Relaxed structures: Zr5TaGe4

Biaxial strain was applied to Zr5TaGe4 in the (001) plane. Positive strain is tensile. The atoms and the rest of the lattice relaxed, so that the only stress is the imposed one.

Zr5TaGe4 (P4/m), relaxed in PBEsol (GPAW):
{"group": "P4/m", "cell": {"a": 7.043, "c": 3.709}, "sites": [["Ge", "4j", 0.1304, 0.6286, 0], ["Ta", "1c", 0.5, 0.5, 0], ["Zr", "1a", 0, 0, 0], ["Zr", "4k", 0.1771, 0.3322, 0.5]]}

Zr5TaGe4 (P4/m), relaxed in GAM (VASP):
{"group": "P4/m", "cell": {"a": 7.134, "c": 3.67}, "sites": [["Ge", "4j", 0.1292, 0.6277, 0], ["Ta", "1c", 0.5, 0.5, 0], ["Zr", "1a", 0, 0, 0], ["Zr", "4k", 0.176, 0.3329, 0.5]]}

Zr5TaGe4 (P4/m), -2% biaxial strain in the (001) plane, relaxed in r2SCAN (VASP):
{"group": "P4/m", "cell": {"a": 6.942, "c": 3.836}, "sites": [["Ge", "4j", 0.1307, 0.6273, 0], ["Ta", "1c", 0.5, 0.5, 0], ["Zr", "1a", 0, 0, 0], ["Zr", "4k", 0.1783, 0.3313, 0.5]]}

Zr5TaGe4 (P4/m), -2% biaxial strain in the (001) plane, relaxed in PBEsol (GPAW):
{"group": "P4/m", "cell": {"a": 6.902, "c": 3.78}, "sites": [["Ge", "4j", 0.1304, 0.6277, 0], ["Ta", "1c", 0.5, 0.5, 0], ["Zr", "1a", 0, 0, 0], ["Zr", "4k", 0.1779, 0.3309, 0.5]]}

Zr5TaGe4 (P4/m), -2% biaxial strain in the (001) plane, relaxed in GAM (VASP):
{"group": "P4/m", "cell": {"a": 6.991, "c": 3.736}, "sites": [["Ge", "4j", 0.1295, 0.6272, 0], ["Ta", "1c", 0.5, 0.5, 0], ["Zr", "1a", 0, 0, 0], ["Zr", "4k", 0.1761, 0.3321, 0.5]]}

Zr5TaGe4 (P4/m), -1% biaxial strain in the (001) plane, relaxed in r2SCAN (VASP):
{"group": "P4/m", "cell": {"a": 7.012, "c": 3.804}, "sites": [["Ge", "4j", 0.1305, 0.6276, 0], ["Ta", "1c", 0.5, 0.5, 0], ["Zr", "1a", 0, 0, 0], ["Zr", "4k", 0.178, 0.3319, 0.5]]}

Zr5TaGe4 (P4/m), -1% biaxial strain in the (001) plane, relaxed in PBEsol (GPAW):
{"group": "P4/m", "cell": {"a": 6.973, "c": 3.745}, "sites": [["Ge", "4j", 0.1303, 0.6281, 0], ["Ta", "1c", 0.5, 0.5, 0], ["Zr", "1a", 0, 0, 0], ["Zr", "4k", 0.1775, 0.3316, 0.5]]}

Zr5TaGe4 (P4/m), -1% biaxial strain in the (001) plane, relaxed in GAM (VASP):
{"group": "P4/m", "cell": {"a": 7.062, "c": 3.7}, "sites": [["Ge", "4j", 0.1294, 0.6275, 0], ["Ta", "1c", 0.5, 0.5, 0], ["Zr", "1a", 0, 0, 0], ["Zr", "4k", 0.1761, 0.3324, 0.5]]}

Zr5TaGe4 (P4/m), +1% biaxial strain in the (001) plane, relaxed in r2SCAN (VASP):
{"group": "P4/m", "cell": {"a": 7.154, "c": 3.741}, "sites": [["Ge", "4j", 0.1307, 0.6287, 0], ["Ta", "1c", 0.5, 0.5, 0], ["Zr", "1a", 0, 0, 0], ["Zr", "4k", 0.1773, 0.3333, 0.5]]}

Zr5TaGe4 (P4/m), +1% biaxial strain in the (001) plane, relaxed in PBEsol (GPAW):
{"group": "P4/m", "cell": {"a": 7.114, "c": 3.669}, "sites": [["Ge", "4j", 0.1307, 0.6293, 0], ["Ta", "1c", 0.5, 0.5, 0], ["Zr", "1a", 0, 0, 0], ["Zr", "4k", 0.1767, 0.3329, 0.5]]}

Zr5TaGe4 (P4/m), +1% biaxial strain in the (001) plane, relaxed in GAM (VASP):
{"group": "P4/m", "cell": {"a": 7.205, "c": 3.638}, "sites": [["Ge", "4j", 0.129, 0.6279, 0], ["Ta", "1c", 0.5, 0.5, 0], ["Zr", "1a", 0, 0, 0], ["Zr", "4k", 0.176, 0.3334, 0.5]]}

Zr5TaGe4 (P4/m), +2% biaxial strain in the (001) plane, relaxed in r2SCAN (VASP):
{"group": "P4/m", "cell": {"a": 7.225, "c": 3.701}, "sites": [["Ge", "4j", 0.1311, 0.6297, 0], ["Ta", "1c", 0.5, 0.5, 0], ["Zr", "1a", 0, 0, 0], ["Zr", "4k", 0.1767, 0.3342, 0.5]]}

Zr5TaGe4 (P4/m), +2% biaxial strain in the (001) plane, relaxed in PBEsol (GPAW):
{"group": "P4/m", "cell": {"a": 7.184, "c": 3.637}, "sites": [["Ge", "4j", 0.1309, 0.6299, 0], ["Ta", "1c", 0.5, 0.5, 0], ["Zr", "1a", 0, 0, 0], ["Zr", "4k", 0.1765, 0.3338, 0.5]]}

Zr5TaGe4 (P4/m), +2% biaxial strain in the (001) plane, relaxed in GAM (VASP):
{"group": "P4/m", "cell": {"a": 7.276, "c": 3.603}, "sites": [["Ge", "4j", 0.1288, 0.6281, 0], ["Ta", "1c", 0.5, 0.5, 0], ["Zr", "1a", 0, 0, 0], ["Zr", "4k", 0.1759, 0.3339, 0.5]]}

Zr5TaGe4 (P4/m), +2% biaxial strain in the (001) plane, other dimensions held, relaxed in r2SCAN (VASP):
{"group": "P4/m", "cell": {"a": 7.225, "c": 3.773}, "sites": [["Ge", "4j", 0.1312, 0.6293, 0], ["Ta", "1c", 0.5, 0.5, 0], ["Zr", "1a", 0, 0, 0], ["Zr", "4k", 0.1773, 0.3342, 0.5]]}

Zr5TaGe4 (P4/m), +2% biaxial strain in the (001) plane, other dimensions held, relaxed in PBEsol (GPAW):
{"group": "P4/m", "cell": {"a": 7.184, "c": 3.709}, "sites": [["Ge", "4j", 0.1314, 0.6298, 0], ["Ta", "1c", 0.5, 0.5, 0], ["Zr", "1a", 0, 0, 0], ["Zr", "4k", 0.1767, 0.3337, 0.5]]}

Zr5TaGe4 (P4/m), +2% biaxial strain in the (001) plane, other dimensions held, relaxed in GAM (VASP):
{"group": "P4/m", "cell": {"a": 7.276, "c": 3.67}, "sites": [["Ge", "4j", 0.1293, 0.6283, 0], ["Ta", "1c", 0.5, 0.5, 0], ["Zr", "1a", 0, 0, 0], ["Zr", "4k", 0.1759, 0.3341, 0.5]]}
